Relaxed structures: Na2CdSTe

The amount of N in Na2CdSTe was varied, by putting it in place of one S atom in cells of 30 and 20 atoms. In each cell the atoms and the lattice relaxed.

Na2CdSTe (P3m1), relaxed in r2SCAN+rVV10:
{"group": "P3m1", "cell": {"a": 4.571, "c": 7.125}, "sites": [["Cd", "1b", "1/3", "2/3", 0.2809], ["Na", "1a", 0, 0, 0.9972], ["Na", "1c", "2/3", "1/3", 0.7268], ["S", "1b", "1/3", "2/3", 0.9252], ["Te", "1a", 0, 0, 0.4429]]}

N substituting for S in Na2CdSTe (P3m1), 16.7% N, spin-polarized, relaxed in r2SCAN:
{"group": "P31m", "cell": {"a": 7.898, "c": 14.401}, "sites": [["Cd", "1a", 0, 0, 0.3675], ["Cd", "1a", 0, 0, 0.8612], ["Cd", "2b", "1/3", "2/3", 0.3612], ["Cd", "2b", "1/3", "2/3", 0.8585], ["N", "1a", 0, 0, 0.5188], ["Na", "3c", 0, 0.3074, 0.5042], ["Na", "3c", 0, 0.3333, 0.0006], ["Na", "3c", 0, 0.6557, 0.6364], ["Na", "3c", 0, 0.667, 0.1389], ["S", "1a", 0, 0, 0.0365], ["S", "2b", "1/3", "2/3", 0.0344], ["S", "2b", "1/3", "2/3", 0.5374], ["Te", "3c", 0, 0.3305, 0.7772], ["Te", "3c", 0, 0.3329, 0.2806]]}

N substituting for S in Na2CdSTe (P3m1), 16.7% N, spin-polarized, relaxed in PBEsol:
{"group": "P31m", "cell": {"a": 7.836, "c": 14.263}, "sites": [["Cd", "1a", 0, 0, 0.3701], ["Cd", "1a", 0, 0, 0.8608], ["Cd", "2b", "1/3", "2/3", 0.3615], ["Cd", "2b", "1/3", "2/3", 0.8585], ["N", "1a", 0, 0, 0.5213], ["Na", "3c", 0, 0.309, 0.5044], ["Na", "3c", 0, 0.3332, 0.9997], ["Na", "3c", 0, 0.6632, 0.635], ["Na", "3c", 0, 0.6669, 0.1383], ["S", "1a", 0, 0, 0.0371], ["S", "2b", "1/3", "2/3", 0.0353], ["S", "2b", "1/3", "2/3", 0.5381], ["Te", "3c", 0, 0.3313, 0.7768], ["Te", "3c", 0, 0.3319, 0.2807]]}

N substituting for S in Na2CdSTe (P3m1), 16.7% N, spin-polarized, relaxed in r2SCAN+rVV10:
{"group": "P31m", "cell": {"a": 7.854, "c": 14.223}, "sites": [["Cd", "1a", 0, 0, 0.1395], ["Cd", "1a", 0, 0, 0.6311], ["Cd", "2b", "1/3", "2/3", 0.1421], ["Cd", "2b", "1/3", "2/3", 0.6394], ["N", "1a", 0, 0, 0.4779], ["Na", "3c", 0, 0.3332, 0.8611], ["Na", "3c", 0, 0.3382, 0.3644], ["Na", "3c", 0, 0.6668, 0.9993], ["Na", "3c", 0, 0.6909, 0.4948], ["S", "1a", 0, 0, 0.9623], ["S", "2b", "1/3", "2/3", 0.4617], ["S", "2b", "1/3", "2/3", 0.9643], ["Te", "3c", 0, 0.6683, 0.7205], ["Te", "3c", 0, 0.6692, 0.2244]]}

N substituting for S in Na2CdSTe (P3m1), 25% N, spin-polarized, relaxed in r2SCAN:
20
Lattice="-4.5048 0.0465 -7.1833 4.5048 0.0465 -7.1833 -4.5048 -7.9444 0.0513" pbc="T T T"
Na -4.505 -5.527 -12.168
Te -2.253 -3.928 -10.372
Te 0 -0.025 -10.29
Cd -6.749 -6.526 -9.161
Cd -2.261 -6.526 -9.161
Cd -4.505 -2.625 -9.174
Cd 0 -2.624 -9.062
Na -2.057 -3.786 -7.062
Na 2.057 -3.786 -7.062
Na 0 -0.06 -7.108
N 0 -2.408 -6.885
S -6.776 -6.517 -6.628
S -2.234 -6.517 -6.628
S -4.505 -2.604 -6.649
Na -4.505 -5.212 -5.297
Na -2.212 -1.303 -5.225
Na 2.212 -1.303 -5.225
Te -2.252 -3.974 -3.189
Te 0 -0.015 -3.196
Na 0 -0.029 -0.051

N substituting for S in Na2CdSTe (P3m1), 25% N, spin-polarized, relaxed in PBEsol:
20
Lattice="-4.4682 0.0448 -7.1089 4.4682 0.0448 -7.1089 -4.4682 -7.8976 0.0492" pbc="T T T"
Na -4.468 -5.459 -12.051
Te -2.23 -3.902 -10.261
Te 0 -0.034 -10.203
Cd -6.691 -6.491 -9.069
Cd -2.245 -6.491 -9.069
Cd -4.468 -2.61 -9.068
Cd 0 -2.594 -8.951
Na -4.468 0.007 -7.133
Na 0 -0.033 -7.059
Na -2.04 -3.778 -7
Na 2.04 -3.778 -7
N 0 -2.381 -6.797
S -4.468 -2.6 -6.56
S -6.719 -6.478 -6.549
S -2.218 -6.478 -6.55
Na -4.468 -5.186 -5.234
Na -2.133 -1.324 -5.205
Na 2.133 -1.324 -5.205
Te -2.238 -3.947 -3.152
Te 0 -0.015 -3.154

N substituting for S in Na2CdSTe (P3m1), 25% N, spin-polarized, relaxed in r2SCAN+rVV10:
20
Lattice="-4.4816 0.0382 -7.0945 4.4816 0.0382 -7.0945 -4.4816 -7.9052 0.0417" pbc="T T T"
Na -4.482 -5.487 -12.029
Te -2.24 -3.913 -10.267
Te 0 -0.044 -10.189
Cd -6.709 -6.505 -9.065
Cd -2.255 -6.505 -9.065
Cd -4.482 -2.616 -9.068
Cd 0 -2.622 -8.949
Na -2.05 -3.782 -6.969
Na 2.05 -3.782 -6.969
Na 0 -0.063 -7.018
N 0 -2.402 -6.773
S -4.482 -2.603 -6.552
S -6.739 -6.494 -6.539
S -2.224 -6.494 -6.539
Na -4.482 -5.203 -5.223
Na -2.177 -1.314 -5.172
Na 2.177 -1.314 -5.172
Te -2.241 -3.951 -3.173
Te 0 -0.01 -3.174
Na 0 -0.03 -0.034

N substituting for S in Na2CdSTe (P3m1), 25% N, spin-polarized, relaxed in HSE06:
20
Lattice="-4.5084 0.06 -7.2306 4.5084 0.06 -7.2306 -4.5084 -7.9576 0.0664" pbc="T T T"
Na -4.508 -5.533 -12.237
Te -2.255 -3.923 -10.415
Te 0 0.002 -10.344
Cd -6.759 -6.521 -9.204
Cd -2.258 -6.521 -9.204
Cd -4.508 -2.619 -9.226
Cd 0 -2.606 -9.134
Na 0 -0.048 -7.155
Na -2.053 -3.774 -7.098
Na 2.053 -3.774 -7.098
N 0 -2.407 -6.956
S -6.781 -6.511 -6.671
S -2.236 -6.511 -6.671
S -4.508 -2.592 -6.699
Na -4.508 -5.199 -5.346
Na -2.223 -1.288 -5.254
Na 2.223 -1.288 -5.254
Te -2.254 -3.983 -3.184
Te 0 -0.022 -3.194
Na 0 -0.029 -0.045
